Relaxed point defects in ThCdSe3 (Cmcm)

Each is one defect in a periodic cell, named by the atoms that it adds and removes. Nearby atoms may have rearranged, and its site needn't be the most stable one. Unless it was free, the lattice is the bulk crystal's, which may come from another functional.

One Se vacancy (Cd12Se35Th12), relaxed in r2SCAN+rVV10:
59
Lattice="-12.3099 0 0 -6.1549 -6.684 -9.3036 24.6198 0 18.6072" pbc="T T T"
Cd -6.155 -6.391 -8.425
Se -14.342 -5.485 -6.978
Se -10.277 -5.485 -6.978
Cd -6.155 -6.391 -5.531
Cd -10.255 -6.677 -4.623
Cd -2.055 -6.677 -4.623
Se -8.176 -4.723 -4.186
Se -4.134 -4.723 -4.186
Se -12.31 -4.628 -4.092
Th -6.155 -3.417 -2.374
Th -10.289 -3.239 -2.346
Th -2.021 -3.239 -2.346
Se -8.245 -4.639 -0.597
Se -4.065 -4.639 -0.597
Se 0 -4.61 -0.567
Cd -6.155 -6.679 -0.066
Cd -2.034 -6.615 -0.018
Cd 2.034 -6.615 -0.018
Se -6.155 -2.019 0.544
Se -2.044 -1.948 0.571
Se 2.044 -1.948 0.571
Se 6.155 -5.488 2.326
Se -2.031 -5.45 2.326
Se 2.031 -5.45 2.326
Th -4.104 -3.315 2.326
Th 0 -3.27 2.326
Th 4.104 -3.315 2.326
Se 6.155 -2.019 4.108
Se -2.044 -1.948 4.081
Se 2.044 -1.948 4.081
Cd 6.155 -6.679 4.718
Cd 2.034 -6.615 4.67
Cd 10.275 -6.615 4.67
Se 0 -4.61 5.219
Se 4.065 -4.639 5.248
Se 8.245 -4.639 5.248
Se 0 -1.099 6.844
Th 6.155 -3.417 7.026
Th 2.021 -3.239 6.998
Th 10.289 -3.239 6.998
Se 4.166 -1.209 7.011
Se 8.144 -1.209 7.011
Se 12.31 -4.628 8.744
Se 4.134 -4.723 8.838
Se 8.176 -4.723 8.838
Cd 10.255 -6.677 9.275
Cd 14.365 -6.677 9.275
Se 6.155 -2.083 9.894
Se 10.246 -1.978 9.884
Se 14.374 -1.978 9.884
Th 8.257 -3.331 11.629
Th 12.31 -3.322 11.629
Th 16.362 -3.331 11.629
Se 18.465 -2.083 13.365
Se 10.246 -1.978 13.375
Se 14.374 -1.978 13.375
Se 16.476 -1.209 16.248
Se 20.454 -1.209 16.248
Se 12.31 -1.099 16.415
